Relaxed surfaces of I3Zr (P63/mcm)

Miller indices refer to the conventional cell with roughly a = 7.3 Å, c = 6.6 Å. A slab's termination, or an adsorbate's site, needn't be the most stable one. Unless it was free, the lattice is the bulk crystal's, which may come from another functional.

A (10-10) slab (12 I and 4 Zr atoms), relaxed in r2SCAN:
16
Lattice="6.5295 0 0 0 7.3602 0 0 0 25.5497" pbc="T T F"
I 1.632 1.213 7.344
I 4.897 6.147 7.344
Zr 0 0 9.437
Zr 3.265 0 9.437
I 4.897 2.41 9.454
I 1.632 4.95 9.454
I 1.632 1.204 11.534
I 4.897 6.156 11.534
I 4.897 2.476 14.015
I 1.632 4.884 14.015
I 1.632 1.27 16.096
Zr 0 3.68 16.113
Zr 3.265 3.68 16.113
I 4.897 6.09 16.096
I 4.897 2.467 18.206
I 1.632 4.893 18.206

A (10-10) slab with H added as an adsorbate (1 H, 12 I and 4 Zr atoms), relaxed in r2SCAN with the first 8 atoms held:
17
Lattice="6.5295 0 0 0 7.3602 0 0 0 25.5497" pbc="T T F"
I 1.632 1.213 6.094
I 4.897 6.147 6.094
Zr 0 0 8.187
Zr 3.265 0 8.187
I 4.897 2.41 8.204
I 1.632 4.95 8.204
I 1.632 1.204 10.284
I 4.897 6.156 10.284
I 1.624 4.693 12.424
I 4.89 2.723 12.906
I 1.624 1.479 14.776
Zr 0.124 3.981 14.937
Zr 3.125 3.981 14.937
I 4.889 6.312 14.938
H 1.625 5.234 14.985
I 4.889 2.603 16.834
I 1.624 4.402 17.472

A (10-10) slab (12 I and 4 Zr atoms), relaxed in r2SCAN with the first 8 atoms held:
16
Lattice="6.5295 0 0 0 7.3602 0 0 0 25.5497" pbc="T T F"
I 1.632 1.213 6.094
I 4.897 6.147 6.094
Zr 0 0 8.187
Zr 3.265 0 8.187
I 4.897 2.41 8.204
I 1.632 4.95 8.204
I 1.632 1.204 10.284
I 4.897 6.156 10.284
I 1.633 4.892 12.728
I 4.898 2.495 12.787
I 1.633 1.236 14.84
I 4.898 6.05 14.843
Zr 0.107 3.677 14.859
Zr 3.159 3.678 14.86
I 4.898 2.487 16.921
I 1.633 4.899 16.984

A (10-10) slab with CO added as an adsorbate (1 C, 12 I, 1 O and 4 Zr atoms), relaxed in r2SCAN with the first 8 atoms held:
18
Lattice="6.5295 0 0 0 7.3602 0 0 0 25.5497" pbc="T T F"
I 1.632 1.213 6.094
I 4.897 6.147 6.094
Zr 0 0 8.187
Zr 3.265 0 8.187
I 4.897 2.41 8.204
I 1.632 4.95 8.204
I 1.632 1.204 10.284
I 4.897 6.156 10.284
I 1.636 4.883 12.733
I 4.899 2.481 12.797
I 1.636 1.226 14.856
Zr 0.111 3.669 14.865
Zr 3.16 3.669 14.866
I 4.901 6.042 14.86
I 4.901 2.487 16.935
I 1.636 4.885 16.988
C 4.657 6.447 19.055
O 5.714 6.4 19.443
